Relaxed surfaces of BaCSi (P2)

Miller indices refer to the conventional cell with roughly a = 8.7 Å, b = 12.3 Å, c = 8.9 Å, beta = 90.5°. A slab's termination, or an adsorbate's site, needn't be the most stable one. Unless it was free, the lattice is the bulk crystal's, which may come from another functional.

A (100) slab (24 Ba, 24 C and 24 Si atoms), relaxed in r2SCAN with the first 36 atoms held:
72
Lattice="8.9438 0 0 0 11.9663 0 0 0 32.6319" pbc="T T F"
Ba 2.928 6.102 12.294
Ba 5.901 0.097 12.387
Si 3.586 2.249 13.22
Si 5.353 3.869 13.219
Si 5.34 8.277 13.218
Si 3.598 9.903 13.246
C 0.482 5.996 13.683
C 8.432 11.935 13.72
Ba 0 3.043 14.082
Ba 0 8.949 14.082
C 0.512 11.935 14.444
C 8.461 5.996 14.481
Si 5.357 2.249 14.944
Si 3.591 3.869 14.945
Si 3.604 8.277 14.946
Si 5.346 9.903 14.918
Ba 3.043 0.097 15.777
Ba 6.016 6.102 15.87
Ba 7.516 11.776 16.761
C 8.03 8.767 16.881
Ba 1.445 6.281 16.963
Si 0.953 2.102 17.651
Si 8.143 3.721 17.651
C 7.361 8.114 17.723
C 4.025 5.865 18.173
C 5.148 11.837 18.319
Ba 4.552 2.957 18.513
Ba 4.552 8.846 18.513
C 3.956 11.837 18.706
C 5.079 5.865 18.853
C 1.743 8.114 19.303
Si 8.151 2.102 19.374
Si 0.962 3.721 19.375
Ba 7.659 6.281 20.063
C 1.074 8.767 20.144
Ba 1.588 11.776 20.264
Ba 7.444 0.26 7.918
C 7.398 9.486 8.537
Ba 0.787 6.906 8.592
Si 8.096 3.796 8.746
Si 0.926 2.196 8.877
C 7.317 8.371 9.112
C 5.019 0.303 9.193
C 3.58 6.3 9.156
Ba 4.34 3.135 9.761
Ba 4.555 9.032 9.757
C 4.584 6.001 9.85
C 4.089 11.946 9.968
Si 0.842 3.878 10.529
Si 8.064 2.252 10.583
C 1.692 8.797 10.702
Ba 7.288 6.147 11.28
C 0.759 8.155 11.251
Ba 1.554 11.782 11.294
Ba 2.964 6.113 21.157
Ba 6.226 11.919 21.286
Si 3.835 2.136 21.913
Si 5.397 3.901 21.91
Si 5.495 8.256 22.025
Si 3.853 9.927 22.17
C 0.399 6.009 22.533
C 8.819 11.865 22.609
Ba 0.129 3.018 22.735
Ba 0.293 8.938 22.964
C 8.392 5.956 23.348
C 0.841 0.081 23.389
Si 5.597 2.309 23.645
Si 3.641 3.713 23.653
Si 3.74 8.222 23.764
Si 5.61 9.728 23.897
Ba 3.406 0.152 24.548
Ba 5.853 5.933 24.477
